Relaxed structures: Li2MgGeS4

In Li2MgGeS4, every Ge atom was replaced by Si, Ti, Sn or Pb. Each began in the structure of Li2MgGeS4, and the atoms and the lattice relaxed within its symmetry.

Li2MgGeS4 (I-4), relaxed in HSE06 (VASP):
{"group": "I-4", "cell": {"a": 5.618, "c": 10.574}, "sites": [["Ge", "2c", 0, 0.5, 0.25], ["Li", "2a", 0, 0, 0], ["Li", "2d", 0, 0.5, 0.75], ["Mg", "2b", 0, 0, 0.5], ["S", "8g", 0.227, 0.2682, 0.1305]]}

Li2MgGeS4 (I-4), relaxed in PBEsol (GPAW):
{"group": "I-4", "cell": {"a": 5.632, "c": 10.508}, "sites": [["Ge", "2c", 0, 0.5, 0.25], ["Li", "2a", 0, 0, 0], ["Li", "2d", 0, 0.5, 0.75], ["Mg", "2b", 0, 0, 0.5], ["S", "8g", 0.2278, 0.2662, 0.1297]]}

Li2MgGeS4 (I-4), relaxed in BLYP (VASP):
{"group": "I-4", "cell": {"a": 5.725, "c": 10.843}, "sites": [["Ge", "2c", 0, 0.5, 0.25], ["Li", "2a", 0, 0, 0], ["Li", "2d", 0, 0.5, 0.75], ["Mg", "2b", 0, 0, 0.5], ["S", "8g", 0.2301, 0.2674, 0.1292]]}

Li2MgSiS4 (I-4), relaxed in HSE06 (VASP):
{"group": "I-4", "cell": {"a": 5.585, "c": 10.367}, "sites": [["Li", "2a", 0, 0, 0], ["Li", "2d", 0, 0.5, 0.75], ["Mg", "2b", 0, 0, 0.5], ["S", "8g", 0.2195, 0.2755, 0.1337], ["Si", "2c", 0, 0.5, 0.25]]}

Li2MgSiS4 (I-4), relaxed in PBEsol (GPAW):
{"group": "I-4", "cell": {"a": 5.599, "c": 10.308}, "sites": [["Li", "2a", 0, 0, 0], ["Li", "2d", 0, 0.5, 0.75], ["Mg", "2b", 0, 0, 0.5], ["S", "8g", 0.2203, 0.2737, 0.1332], ["Si", "2c", 0, 0.5, 0.25]]}

Li2MgSiS4 (I-4), relaxed in r2SCAN (VASP):
{"group": "I-4", "cell": {"a": 5.586, "c": 10.356}, "sites": [["Li", "2a", 0, 0, 0], ["Li", "2d", 0, 0.5, 0.75], ["Mg", "2b", 0, 0, 0.5], ["S", "8g", 0.2199, 0.2751, 0.1334], ["Si", "2c", 0, 0.5, 0.25]]}

Li2MgTiS4 (I-4), relaxed in PBEsol (GPAW):
{"group": "I-4", "cell": {"a": 5.627, "c": 10.731}, "sites": [["Li", "2a", 0, 0, 0], ["Li", "2d", 0, 0.5, 0.75], ["Mg", "2b", 0, 0, 0.5], ["S", "8g", 0.2337, 0.2648, 0.1311], ["Ti", "2c", 0, 0.5, 0.25]]}

Li2MgTiS4 (I-4), relaxed in r2SCAN (VASP):
{"group": "I-4", "cell": {"a": 5.632, "c": 10.8}, "sites": [["Li", "2a", 0, 0, 0], ["Li", "2d", 0, 0.5, 0.75], ["Mg", "2b", 0, 0, 0.5], ["S", "8g", 0.2345, 0.2653, 0.1306], ["Ti", "2c", 0, 0.5, 0.25]]}

Li2MgSnS4 (I-4), relaxed in PBEsol (GPAW):
{"group": "I-4", "cell": {"a": 5.672, "c": 10.987}, "sites": [["Li", "2a", 0, 0, 0], ["Li", "2d", 0, 0.5, 0.75], ["Mg", "2b", 0, 0, 0.5], ["S", "8g", 0.2439, 0.2523, 0.1247], ["Sn", "2c", 0, 0.5, 0.25]]}

Li2MgSnS4 (I-4), relaxed in r2SCAN (VASP):
{"group": "I-4", "cell": {"a": 5.666, "c": 11.049}, "sites": [["Li", "2a", 0, 0, 0], ["Li", "2d", 0, 0.5, 0.75], ["Mg", "2b", 0, 0, 0.5], ["S", "8g", 0.2443, 0.2532, 0.1248], ["Sn", "2c", 0, 0.5, 0.25]]}

Li2MgPbS4 (I-4), relaxed in PBEsol (GPAW):
{"group": "I-4", "cell": {"a": 5.698, "c": 11.177}, "sites": [["Li", "2a", 0, 0, 0], ["Li", "2d", 0, 0.5, 0.75], ["Mg", "2b", 0, 0, 0.5], ["Pb", "2c", 0, 0.5, 0.25], ["S", "8g", 0.2443, 0.748, 0.8787]]}

Li2MgPbS4 (I-4), relaxed in r2SCAN (VASP):
{"group": "I-4", "cell": {"a": 5.703, "c": 11.228}, "sites": [["Li", "2a", 0, 0, 0], ["Li", "2d", 0, 0.5, 0.75], ["Mg", "2b", 0, 0, 0.5], ["Pb", "2c", 0, 0.5, 0.25], ["S", "8g", 0.2448, 0.7471, 0.8787]]}

Li2MgPbS4 (I-4), relaxed in BLYP (VASP):
{"group": "I-4", "cell": {"a": 5.838, "c": 11.52}, "sites": [["Li", "2a", 0, 0, 0], ["Li", "2d", 0, 0.5, 0.75], ["Mg", "2b", 0, 0, 0.5], ["Pb", "2c", 0, 0.5, 0.25], ["S", "8g", 0.2435, 0.2559, 0.6197]]}

Li2MgSnS4 (I-4), held on the lattice of Li2MgGeS4, relaxed in HSE06 (VASP):
{"group": "I-4", "cell": {"a": 5.618, "c": 10.574}, "sites": [["Li", "2a", 0, 0, 0], ["Li", "2d", 0, 0.5, 0.75], ["Mg", "2b", 0, 0, 0.5], ["S", "8g", 0.2443, 0.248, 0.1242], ["Sn", "2c", 0, 0.5, 0.25]]}

Li2MgSnS4 (I-4), held on the lattice of Li2MgGeS4, relaxed in PBEsol (GPAW):
{"group": "I-4", "cell": {"a": 5.633, "c": 10.508}, "sites": [["Li", "2a", 0, 0, 0], ["Li", "2d", 0, 0.5, 0.75], ["Mg", "2b", 0, 0, 0.5], ["S", "8g", 0.2447, 0.2468, 0.1235], ["Sn", "2c", 0, 0.5, 0.25]]}

Li2MgSnS4 (I-4), held on the lattice of Li2MgGeS4, relaxed in r2SCAN (VASP):
{"group": "I-4", "cell": {"a": 5.615, "c": 10.568}, "sites": [["Li", "2a", 0, 0, 0], ["Li", "2d", 0, 0.5, 0.75], ["Mg", "2b", 0, 0, 0.5], ["S", "8g", 0.2452, 0.2471, 0.1238], ["Sn", "2c", 0, 0.5, 0.25]]}
